Relaxed structures from a DFT study of Te on Ge's site at the coherent twin boundary on (111) in Ge (Fd-3m)

They can include metastable forms, forms that only their symmetry keeps from distorting, and reference structures, such as a clean host or a free molecule. Many lattices were held, and may come from another functional. Learned potentials proposed many of the starting structures, and made any amorphous part.

A periodic cell with the fault and a point defect at one site (239 Ge and 1 Te atoms), relaxed in r2SCAN:
240
Lattice="12.0491 -6.9566 0 0 13.9131 0 0 0 32.8123" pbc="T T T"
Ge 6.028 3.481 -0.001
Ge 10.023 -3.457 2.441
Ge 4.063 0.035 2.432
Ge 8.001 -0.043 2.444
Ge 12.029 -0.005 2.447
Ge 10.062 3.42 2.415
Ge 2.062 3.501 2.432
Ge 3.963 6.95 2.444
Ge 7.992 7.004 2.415
Ge 2.018 10.408 2.441
Ge 6.01 10.42 2.447
Ge 6.058 3.498 2.46
Te 11.894 6.867 2.504
Ge 8.047 2.272 3.248
Ge 5.992 5.833 3.248
Ge 8.028 -4.622 3.271
Ge 2.154 -1.211 3.308
Ge 6.014 -1.193 3.27
Ge 10.024 -1.151 3.272
Ge 4.05 2.338 3.277
Ge 0.028 2.471 3.308
Ge 1.974 5.805 3.27
Ge 0.012 9.263 3.271
Ge 4.016 9.257 3.272
Ge 9.067 5.235 3.668
Ge 8.032 -4.638 5.73
Ge 6.031 -1.156 5.726
Ge 10.039 -1.156 5.728
Ge 4.034 2.329 5.734
Ge 8.039 2.341 5.713
Ge 2.014 5.8 5.726
Ge 6.047 5.792 5.713
Ge -0.001 9.275 5.73
Ge 4.019 9.272 5.728
Ge 2.022 -1.158 5.76
Ge 0.008 2.33 5.76
Ge 10.067 5.812 5.792
Ge 8.036 -2.32 6.549
Ge 6.045 1.164 6.548
Ge 10.033 1.165 6.549
Ge 4.031 4.653 6.548
Ge 2.008 8.119 6.549
Ge 6.025 8.106 6.55
Ge 10.046 -5.78 6.568
Ge 4.036 -2.325 6.554
Ge 2.028 1.171 6.553
Ge 8.046 4.645 6.6
Ge 0.005 4.657 6.554
Ge 0.017 11.59 6.568
Ge 10.041 -5.793 9.043
Ge 8.032 -2.319 9.029
Ge 12.047 -2.318 9.036
Ge 2.01 1.161 9.035
Ge 6.027 1.157 9.029
Ge 10.038 1.162 9.03
Ge 4.015 4.641 9.029
Ge 2.008 8.115 9.029
Ge 6.025 8.112 9.03
Ge 0.004 11.592 9.043
Ge 4.016 11.592 9.036
Ge 8.008 4.624 9.069
Ge 4.019 2.32 9.849
Ge 2.008 -1.159 9.856
Ge 6.023 -1.16 9.851
Ge 10.036 -1.157 9.851
Ge 0 2.319 9.857
Ge 8.028 2.308 9.873
Ge 12.048 2.315 9.856
Ge 2.007 5.797 9.851
Ge 6.013 5.798 9.873
Ge 10.03 5.791 9.852
Ge 4.016 9.27 9.851
Ge 8.028 9.276 9.856
Ge 2.01 -1.158 12.311
Ge 6.025 -1.16 12.308
Ge 10.04 -1.16 12.308
Ge 0.002 2.32 12.311
Ge 4.017 2.319 12.306
Ge 8.032 2.309 12.322
Ge 12.047 2.316 12.31
Ge 2.008 5.798 12.308
Ge 6.016 5.802 12.322
Ge 10.045 5.799 12.307
Ge 4.015 9.275 12.308
Ge 8.029 9.275 12.31
Ge 10.039 -3.479 13.123
Ge 0 0 13.127
Ge 4.017 0.001 13.125
Ge 8.032 -0.007 13.134
Ge 12.048 -0.003 13.126
Ge 2.009 3.479 13.125
Ge 6.023 3.478 13.126
Ge 10.039 3.479 13.124
Ge 4.01 6.959 13.134
Ge 8.032 6.955 13.124
Ge 2.006 10.434 13.123
Ge 6.021 10.435 13.126
Ge 6.023 -3.478 15.582
Ge 10.041 -3.479 15.581
Ge 0.002 0.001 15.583
Ge 4.017 0 15.582
Ge 8.032 -0.005 15.589
Ge 2.009 3.479 15.582
Ge 6.023 3.478 15.583
Ge 10.041 3.478 15.581
Ge -0.001 6.955 15.582
Ge 4.012 6.959 15.589
Ge 8.033 6.957 15.581
Ge 2.008 10.435 15.581
Ge 10.04 -5.798 16.398
Ge 4.014 -2.319 16.399
Ge 8.031 -2.323 16.402
Ge 2.009 1.16 16.399
Ge 6.024 1.159 16.4
Ge 10.04 1.159 16.398
Ge -0.001 4.636 16.399
Ge 4.015 4.638 16.4
Ge 8.032 4.637 16.397
Ge 2.004 8.117 16.402
Ge 6.023 8.116 16.398
Ge -0.001 11.594 16.398
Ge 10.041 -5.797 18.855
Ge 4.016 -2.319 18.856
Ge 8.032 -2.321 18.858
Ge 2.009 1.16 18.856
Ge 6.024 1.159 18.856
Ge 10.041 1.159 18.855
Ge 0 4.637 18.856
Ge 4.016 4.638 18.856
Ge 8.033 4.638 18.854
Ge 2.006 8.117 18.858
Ge 6.024 8.116 18.855
Ge 0 11.594 18.855
Ge 2.007 -1.159 19.671
Ge 6.024 -1.16 19.672
Ge 10.04 -1.16 19.671
Ge -0.001 2.318 19.672
Ge 4.016 2.319 19.672
Ge 8.032 2.318 19.67
Ge 12.047 2.319 19.673
Ge 2.007 5.797 19.672
Ge 6.024 5.797 19.67
Ge 10.04 5.797 19.67
Ge 4.015 9.275 19.671
Ge 8.031 9.274 19.673
Ge 8.033 -4.638 22.126
Ge 2.009 -1.158 22.125
Ge 6.026 -1.158 22.125
Ge 10.042 -1.159 22.125
Ge 0.002 2.319 22.125
Ge 4.018 2.32 22.126
Ge 8.035 2.319 22.124
Ge 2.01 5.798 22.125
Ge 6.026 5.799 22.124
Ge 10.042 5.798 22.124
Ge 0 9.276 22.126
Ge 4.017 9.276 22.125
Ge 6.024 -3.478 22.945
Ge 10.041 -3.479 22.944
Ge 0 0 22.946
Ge 4.017 0.001 22.945
Ge 8.033 0 22.946
Ge 2.009 3.479 22.945
Ge 6.026 3.479 22.943
Ge 10.041 3.479 22.945
Ge 0 6.956 22.945
Ge 4.017 6.957 22.946
Ge 8.033 6.956 22.945
Ge 2.007 10.436 22.944
Ge 6.024 -3.476 25.422
Ge 10.042 -3.48 25.42
Ge 0.002 0.001 25.424
Ge 4.02 0.002 25.422
Ge 8.035 0.001 25.423
Ge 2.011 3.481 25.422
Ge 6.028 3.48 25.419
Ge 10.041 3.479 25.422
Ge 0.001 6.956 25.422
Ge 4.018 6.958 25.423
Ge 8.034 6.956 25.422
Ge 2.007 10.437 25.42
Ge 8.034 -4.638 26.24
Ge 2.013 -1.157 26.24
Ge 6.028 -1.157 26.245
Ge 10.043 -1.162 26.24
Ge 0.004 2.322 26.24
Ge 4.022 2.322 26.238
Ge 8.035 2.321 26.244
Ge 2.012 5.799 26.244
Ge 6.027 5.798 26.244
Ge 10.043 5.798 26.243
Ge 0 9.276 26.24
Ge 4.015 9.279 26.24
Ge 2.016 -1.159 28.694
Ge 6.029 -1.157 28.699
Ge 10.043 -1.164 28.692
Ge 0.004 2.325 28.694
Ge 4.028 2.325 28.691
Ge 8.035 2.321 28.698
Ge 12.045 2.314 28.693
Ge 2.012 5.8 28.699
Ge 6.027 5.798 28.698
Ge 10.039 5.796 28.699
Ge 4.013 9.279 28.692
Ge 8.026 9.275 28.693
Ge 10.044 -5.793 29.5
Ge 4.023 -2.317 29.515
Ge 8.037 -2.323 29.512
Ge 2.018 1.165 29.497
Ge 6.03 1.162 29.517
Ge 10.039 1.152 29.51
Ge 0.005 4.642 29.515
Ge 4.021 4.642 29.517
Ge 8.033 4.638 29.522
Ge 2.007 8.121 29.512
Ge 6.017 8.118 29.51
Ge 0.005 11.595 29.5
Ge 10.019 -5.777 31.957
Ge 4.028 -2.321 31.974
Ge 8.033 -2.32 31.969
Ge 2.061 1.19 31.954
Ge 6.041 1.166 31.975
Ge 10.038 1.152 31.965
Ge 0.004 4.649 31.974
Ge 4.031 4.648 31.974
Ge 8.034 4.638 31.979
Ge 2.007 8.116 31.969
Ge 6.016 8.117 31.965
Ge 0.006 11.566 31.957
Ge 0.028 0.016 32.633
Ge 6.032 -3.484 32.8
Ge 10.048 -3.466 32.794
Ge 4.04 -0.002 32.788
Ge 8.036 -0.011 32.799
Ge 2.018 3.5 32.788
Ge 10.044 3.468 32.782
Ge -0.001 6.966 32.8
Ge 4.009 6.964 32.799
Ge 8.025 6.964 32.782
Ge 2.023 10.435 32.794

A periodic cell with the fault and a point defect at one site (239 Ge and 1 Te atoms), relaxed in r2SCAN:
240
Lattice="12.0491 -6.9566 0 0 13.9131 0 0 0 32.8123" pbc="T T T"
Ge 6.019 -3.476 2.449
Ge 10.002 -3.433 2.439
Te 0.001 0.001 2.45
Ge 4.072 0.014 2.439
Ge 8.035 0.003 2.443
Ge 10.029 3.423 2.438
Ge 2.05 3.518 2.439
Ge 6.032 3.481 2.448
Ge 0 6.949 2.449
Ge 4.021 6.956 2.442
Ge 7.979 6.972 2.437
Ge 2.029 10.377 2.439
Ge 8.026 -4.632 3.281
Ge 6.045 -1.165 3.275
Ge 10.035 -1.134 3.278
Ge 4.026 2.323 3.283
Ge 8.019 2.304 3.277
Ge 2.015 5.817 3.275
Ge 6.006 5.791 3.276
Ge 0.002 9.265 3.281
Ge 4.037 9.257 3.278
Ge 12.047 -4.358 3.374
Ge 9.806 5.661 3.371
Ge 2.248 12.613 3.373
Ge 8.026 -4.631 5.736
Ge 6.026 -1.159 5.731
Ge 10.045 -1.159 5.732
Ge 4.032 2.326 5.737
Ge 8.039 2.321 5.731
Ge 2.011 5.795 5.731
Ge 6.031 5.798 5.73
Ge 0.004 9.264 5.736
Ge 4.021 9.276 5.732
Ge 2.033 -1.17 5.789
Ge 0.005 2.343 5.789
Ge 10.031 5.79 5.788
Ge 10.033 -5.787 6.561
Ge 4.041 -2.331 6.587
Ge 8.037 -2.312 6.559
Ge 2.027 1.168 6.559
Ge 6.034 1.158 6.56
Ge 10.041 1.158 6.561
Ge 4.022 4.644 6.56
Ge 8.021 4.629 6.583
Ge 0.003 4.662 6.587
Ge 2.018 8.113 6.559
Ge 6.025 8.114 6.561
Ge 0.007 11.58 6.561
Ge 10.046 -5.795 9.043
Ge 8.04 -2.316 9.04
Ge 2.013 1.16 9.041
Ge 6.031 1.159 9.04
Ge 10.044 1.161 9.042
Ge 4.021 4.64 9.04
Ge 2.016 8.118 9.04
Ge 6.029 8.115 9.041
Ge 0.006 11.595 9.043
Ge 4.036 -2.325 9.063
Ge 8.027 4.633 9.06
Ge 0.005 4.654 9.063
Ge 8.035 -4.636 9.859
Ge 2.017 -1.162 9.86
Ge 6.037 -1.157 9.871
Ge 10.04 -1.154 9.872
Ge 0.004 2.324 9.86
Ge 4.022 2.32 9.859
Ge 8.035 2.313 9.871
Ge 2.018 5.803 9.871
Ge 6.022 5.799 9.87
Ge 10.042 5.796 9.859
Ge 0.004 9.274 9.86
Ge 4.022 9.269 9.872
Ge 8.037 -4.637 12.314
Ge 2.013 -1.159 12.314
Ge 6.034 -1.157 12.322
Ge 10.041 -1.157 12.322
Ge 0.004 2.32 12.314
Ge 4.021 2.319 12.313
Ge 8.037 2.315 12.322
Ge 2.017 5.8 12.322
Ge 6.025 5.799 12.322
Ge 10.046 5.798 12.313
Ge 0.004 9.275 12.314
Ge 4.02 9.27 12.322
Ge 6.027 -3.479 13.129
Ge 10.044 -3.479 13.129
Ge 0.004 0 13.129
Ge 4.02 -0.001 13.129
Ge 8.036 0.001 13.144
Ge 2.012 3.478 13.129
Ge 6.028 3.478 13.13
Ge 10.045 3.478 13.128
Ge 0.003 6.956 13.129
Ge 4.021 6.956 13.144
Ge 8.037 6.956 13.128
Ge 2.011 10.435 13.129
Ge 10.042 -3.48 15.585
Ge 0.001 -0.002 15.586
Ge 4.017 -0.001 15.585
Ge 8.033 -0.001 15.596
Ge 2.009 3.476 15.585
Ge 6.026 3.477 15.586
Ge 10.042 3.477 15.585
Ge 0.001 6.955 15.585
Ge 4.017 6.954 15.596
Ge 8.035 6.956 15.584
Ge 2.008 10.433 15.585
Ge 6.025 10.433 15.585
Ge 8.033 -2.323 16.403
Ge 2.009 1.157 16.401
Ge 6.023 1.158 16.404
Ge 10.043 1.158 16.403
Ge 0 4.635 16.4
Ge 4.017 4.633 16.404
Ge 8.034 4.636 16.4
Ge 2.006 8.115 16.403
Ge 6.027 8.115 16.403
Ge 10.041 8.114 16.402
Ge 0 11.592 16.401
Ge 4.016 11.592 16.4
Ge 8.029 -2.325 18.856
Ge 12.047 -2.323 18.857
Ge 2.006 1.155 18.856
Ge 6.02 1.157 18.858
Ge 10.041 1.156 18.857
Ge 4.014 4.631 18.858
Ge 8.031 4.634 18.856
Ge 12.047 4.633 18.857
Ge 2.004 8.112 18.857
Ge 6.024 8.114 18.857
Ge 10.038 8.112 18.857
Ge 4.014 11.59 18.856
Ge 12.046 -4.643 19.671
Ge 6.021 -1.163 19.669
Ge 10.037 -1.164 19.669
Ge 4.012 2.314 19.675
Ge 8.03 2.314 19.669
Ge 12.046 2.315 19.675
Ge 2.006 5.792 19.67
Ge 6.022 5.794 19.669
Ge 10.038 5.793 19.672
Ge 4.012 9.27 19.668
Ge 8.03 9.271 19.674
Ge 2.005 12.749 19.671
Ge 12.045 -4.642 22.124
Ge 6.021 -1.162 22.122
Ge 10.036 -1.165 22.121
Ge 4.013 2.314 22.128
Ge 8.03 2.315 22.121
Ge 12.045 2.313 22.128
Ge 2.006 5.792 22.122
Ge 6.022 5.794 22.121
Ge 10.037 5.793 22.125
Ge 4.011 9.27 22.121
Ge 8.028 9.272 22.127
Ge 2.005 12.749 22.124
Ge 10.037 -3.483 22.943
Ge 4.012 -0.007 22.944
Ge 8.028 -0.004 22.942
Ge 12.043 -0.011 22.938
Ge 2.002 3.474 22.944
Ge 6.023 3.475 22.937
Ge 10.035 3.473 22.944
Ge 4.013 6.951 22.942
Ge 8.027 6.951 22.944
Ge 12.045 6.951 22.944
Ge 2.004 10.43 22.943
Ge 6.014 10.432 22.937
Ge 10.037 -3.481 25.418
Ge 4.015 -0.004 25.419
Ge 8.03 -0.003 25.419
Ge 12.046 -0.013 25.411
Ge 2.005 3.476 25.419
Ge 6.027 3.478 25.411
Ge 10.038 3.474 25.419
Ge 4.014 6.953 25.419
Ge 8.028 6.954 25.419
Ge 12.046 6.953 25.422
Ge 2.005 10.43 25.418
Ge 6.013 10.435 25.41
Ge 12.046 -4.639 26.239
Ge 6.023 -1.162 26.239
Ge 10.037 -1.164 26.239
Ge 4.02 2.319 26.226
Ge 8.03 2.316 26.239
Ge 12.046 2.305 26.225
Ge 2.006 5.794 26.239
Ge 6.022 5.794 26.239
Ge 10.037 5.794 26.239
Ge 4.012 9.272 26.239
Ge 8.021 9.277 26.225
Ge 2.007 12.749 26.239
Ge 12.046 -4.639 28.695
Ge 6.024 -1.161 28.694
Ge 10.037 -1.162 28.694
Ge 4.027 2.324 28.675
Ge 8.03 2.315 28.694
Ge 12.047 2.298 28.673
Ge 2.007 5.796 28.694
Ge 6.021 5.794 28.694
Ge 10.037 5.793 28.694
Ge 4.013 9.271 28.694
Ge 8.015 9.282 28.673
Ge 2.007 12.749 28.695
Ge 8.03 -2.321 29.511
Ge 12.047 -2.319 29.509
Ge 2.02 1.164 29.485
Ge 6.023 1.157 29.51
Ge 10.038 1.155 29.51
Ge 4.015 4.635 29.51
Ge 8.029 4.634 29.509
Ge 12.047 4.616 29.482
Ge 2.007 8.113 29.511
Ge 6.021 8.114 29.509
Ge 10.022 8.123 29.482
Ge 4.017 11.59 29.509
Ge 9.999 -5.773 31.931
Ge 2.045 1.179 31.934
Ge 0.001 11.543 31.931
Ge 4.027 -2.325 31.968
Ge 8.03 -2.318 31.97
Ge 6.028 1.159 31.969
Ge 10.039 1.153 31.968
Ge 0.002 4.648 31.968
Ge 4.02 4.638 31.969
Ge 8.025 4.631 31.968
Ge 2.009 8.111 31.97
Ge 6.02 8.115 31.968
Ge 12.043 6.951 32.513
Ge 10.047 -3.466 32.789
Ge 4.024 -0.009 32.79
Ge 8.033 0 32.795
Ge 2.005 3.487 32.79
Ge 6.02 3.474 32.8
Ge 10.031 3.473 32.79
Ge 8.025 6.948 32.788
Ge -0.001 6.962 32.801
Ge 4.017 6.955 32.794
Ge 2.023 10.432 32.79
Ge 6.03 10.429 32.801

A periodic cell with the fault and a point defect at one site (239 Ge and 1 Te atoms), relaxed in r2SCAN:
240
Lattice="12.0491 -6.9566 0 0 13.9131 0 0 0 32.8123" pbc="T T T"
Ge 6.021 -3.477 0.012
Ge 8.031 -0.001 0.004
Ge 6.029 3.481 0.011
Ge -0.001 6.953 0.012
Ge 4.015 6.955 0.004
Ge 10.029 -3.409 0.053
Ge 4.082 -0.024 0.053
Ge 9.986 3.432 0.054
Ge 2.021 3.547 0.053
Ge 7.966 6.932 0.053
Ge 2.062 10.39 0.053
Ge 12.047 6.956 2.215
Ge 10.063 -3.488 2.509
Ge 3.995 -0.016 2.509
Ge 8.031 -0.001 2.467
Ge 12.048 -0.002 2.471
Ge 1.984 3.468 2.509
Ge 6.025 3.478 2.471
Ge 10.036 3.503 2.509
Ge 8.051 6.94 2.509
Ge 4.015 6.956 2.467
Ge 6.022 10.434 2.471
Ge 2.01 10.459 2.509
Ge 8.032 -4.638 3.282
Ge 6.024 -1.16 3.29
Ge 10.041 -1.16 3.289
Ge 1.934 -1.117 3.283
Ge 0 2.234 3.283
Ge 4.016 2.318 3.282
Ge 8.032 2.319 3.289
Ge 2.007 5.797 3.29
Ge 6.024 5.796 3.289
Ge 10.113 5.839 3.283
Ge -0.001 9.275 3.282
Ge 4.016 9.275 3.289
Ge 12.048 -4.63 5.733
Ge 6.026 -1.165 5.745
Ge 10.042 -1.156 5.745
Ge 4.01 2.316 5.74
Ge 8.025 2.318 5.745
Ge 12.047 2.323 5.74
Ge 2.004 5.801 5.745
Ge 6.02 5.791 5.745
Ge 10.031 5.792 5.733
Ge 4.02 9.274 5.745
Ge 8.036 9.272 5.74
Ge 2.014 12.749 5.733
Ge 10.047 -5.802 6.555
Ge 4.017 -2.321 6.567
Ge 8.036 -2.321 6.559
Ge 2.001 1.155 6.555
Ge 6.02 1.156 6.56
Ge 10.039 1.163 6.56
Ge -0.001 4.639 6.567
Ge 4.012 4.636 6.56
Ge 8.03 4.636 6.567
Ge 2.008 8.12 6.559
Ge 6.027 8.113 6.56
Ge -0.001 11.602 6.555
Ge 10.04 -5.796 9.032
Ge 4.021 -2.322 9.041
Ge 8.033 -2.319 9.037
Ge 2.009 1.16 9.032
Ge 6.024 1.159 9.037
Ge 10.041 1.16 9.037
Ge 0 4.643 9.041
Ge 4.016 4.637 9.037
Ge 8.028 4.635 9.041
Ge 2.008 8.117 9.037
Ge 6.025 8.116 9.037
Ge 0 11.593 9.032
Ge 8.032 -4.639 9.857
Ge 2.008 -1.16 9.852
Ge 6.025 -1.16 9.858
Ge 10.039 -1.159 9.859
Ge -0.001 2.319 9.852
Ge 4.014 2.318 9.856
Ge 8.031 2.316 9.858
Ge 2.008 5.798 9.858
Ge 6.022 5.797 9.858
Ge 10.04 5.796 9.852
Ge -0.001 9.276 9.856
Ge 4.016 9.273 9.859
Ge 8.034 -4.637 12.31
Ge 2.009 -1.159 12.307
Ge 6.027 -1.158 12.311
Ge 10.041 -1.158 12.311
Ge 0.001 2.319 12.307
Ge 4.018 2.32 12.31
Ge 8.034 2.318 12.311
Ge 2.011 5.798 12.311
Ge 6.025 5.799 12.311
Ge 10.043 5.798 12.306
Ge 0.001 9.276 12.31
Ge 4.017 9.274 12.312
Ge 6.024 -3.478 13.124
Ge 10.042 -3.479 13.124
Ge 0 0 13.124
Ge 4.016 0 13.124
Ge 8.033 0 13.129
Ge 2.008 3.478 13.124
Ge 6.025 3.479 13.124
Ge 10.041 3.479 13.124
Ge 0 6.956 13.124
Ge 4.017 6.957 13.129
Ge 8.034 6.956 13.124
Ge 2.009 10.436 13.124
Ge 6.025 -3.477 15.58
Ge 10.043 -3.478 15.581
Ge 0.001 0.001 15.581
Ge 4.017 0.001 15.58
Ge 8.035 0.001 15.584
Ge 2.01 3.479 15.58
Ge 6.027 3.48 15.58
Ge 10.043 3.48 15.58
Ge 0.002 6.956 15.58
Ge 4.018 6.957 15.584
Ge 8.035 6.957 15.58
Ge 2.01 10.436 15.581
Ge 10.042 -5.797 16.398
Ge 4.016 -2.318 16.397
Ge 8.033 -2.319 16.397
Ge 2.009 1.16 16.398
Ge 6.025 1.161 16.396
Ge 10.043 1.16 16.396
Ge 0.001 4.637 16.398
Ge 4.018 4.637 16.396
Ge 8.034 4.638 16.397
Ge 2.008 8.116 16.397
Ge 6.026 8.117 16.396
Ge 0.001 11.594 16.398
Ge 10.042 -5.796 18.855
Ge 4.017 -2.318 18.854
Ge 8.033 -2.32 18.852
Ge 2.01 1.16 18.855
Ge 6.025 1.162 18.852
Ge 10.044 1.16 18.852
Ge 0.001 4.637 18.854
Ge 4.019 4.637 18.851
Ge 8.035 4.639 18.854
Ge 2.008 8.116 18.852
Ge 6.026 8.119 18.852
Ge 0.001 11.594 18.855
Ge 8.033 -4.637 19.672
Ge 2.008 -1.159 19.671
Ge 6.025 -1.157 19.665
Ge 10.04 -1.16 19.665
Ge 0 2.318 19.671
Ge 4.017 2.319 19.672
Ge 8.035 2.318 19.665
Ge 2.011 5.796 19.665
Ge 6.025 5.8 19.665
Ge 10.042 5.798 19.671
Ge 0.001 9.275 19.672
Ge 4.015 9.274 19.665
Ge 8.032 -4.636 22.126
Ge 2.008 -1.158 22.125
Ge 6.025 -1.154 22.118
Ge 10.039 -1.161 22.117
Ge 0.002 2.318 22.125
Ge 4.02 2.321 22.126
Ge 8.038 2.318 22.117
Ge 2.013 5.795 22.118
Ge 6.027 5.802 22.117
Ge 10.044 5.799 22.125
Ge 0.002 9.274 22.127
Ge 4.014 9.275 22.117
Ge 6.017 -3.473 22.93
Ge 10.042 -3.478 22.944
Ge 4.017 0 22.944
Ge 8.034 0 22.944
Ge 2.008 3.479 22.944
Ge 6.034 3.484 22.93
Ge 10.041 3.479 22.944
Ge 0.001 6.947 22.93
Ge 4.017 6.957 22.944
Ge 8.034 6.956 22.944
Ge 2.009 10.436 22.944
Ge 0.001 0 22.952
Ge 6.005 -3.467 25.402
Ge 10.039 -3.479 25.421
Ge 0.001 0 25.432
Ge 4.018 0.003 25.421
Ge 8.034 0 25.423
Ge 2.011 3.478 25.421
Ge 6.045 3.49 25.401
Ge 10.043 3.476 25.421
Ge 0.001 6.934 25.401
Ge 4.017 6.957 25.423
Ge 8.032 6.959 25.421
Ge 2.007 10.433 25.421
Ge 8.01 -4.623 26.205
Ge 6.025 -1.155 26.246
Ge 10.041 -1.162 26.246
Ge 4.042 2.334 26.205
Ge 8.038 2.32 26.246
Ge 2.012 5.795 26.246
Ge 6.028 5.801 26.245
Ge 0.001 9.248 26.205
Ge 4.014 9.276 26.246
Ge 2.012 -1.16 26.252
Ge 0.001 2.322 26.252
Ge 10.041 5.797 26.251
Ge 7.984 -4.61 28.644
Ge 4.063 2.346 28.644
Ge 0 9.219 28.644
Ge 2.011 -1.162 28.712
Ge 6.024 -1.151 28.704
Ge 10.034 -1.165 28.704
Ge -0.001 2.322 28.712
Ge 8.04 2.315 28.704
Ge 2.015 5.792 28.704
Ge 6.025 5.805 28.704
Ge 10.038 5.795 28.711
Ge 4.008 9.272 28.704
Ge 9.98 -5.762 29.453
Ge 4.02 -2.321 29.52
Ge 8.025 -2.316 29.522
Ge 2.068 1.194 29.454
Ge 6.031 1.166 29.521
Ge 10.043 1.151 29.522
Ge 0.001 4.642 29.52
Ge 4.025 4.64 29.521
Ge 8.03 4.636 29.519
Ge 2.007 8.108 29.522
Ge 6.018 8.122 29.522
Ge 0 11.524 29.453
Ge 9.769 -5.642 31.906
Ge 2.277 1.315 31.906
Te 12.048 6.956 31.878
Ge -0.001 11.281 31.906
Ge 4.02 -2.321 31.979
Ge 8.013 -2.307 31.986
Ge 10.038 1.136 31.986
Ge 6.044 1.169 31.986
Ge 0 4.642 31.979
Ge 4.035 4.65 31.985
Ge 8.029 4.635 31.979
Ge 2.009 8.093 31.986
Ge 6.003 8.125 31.986
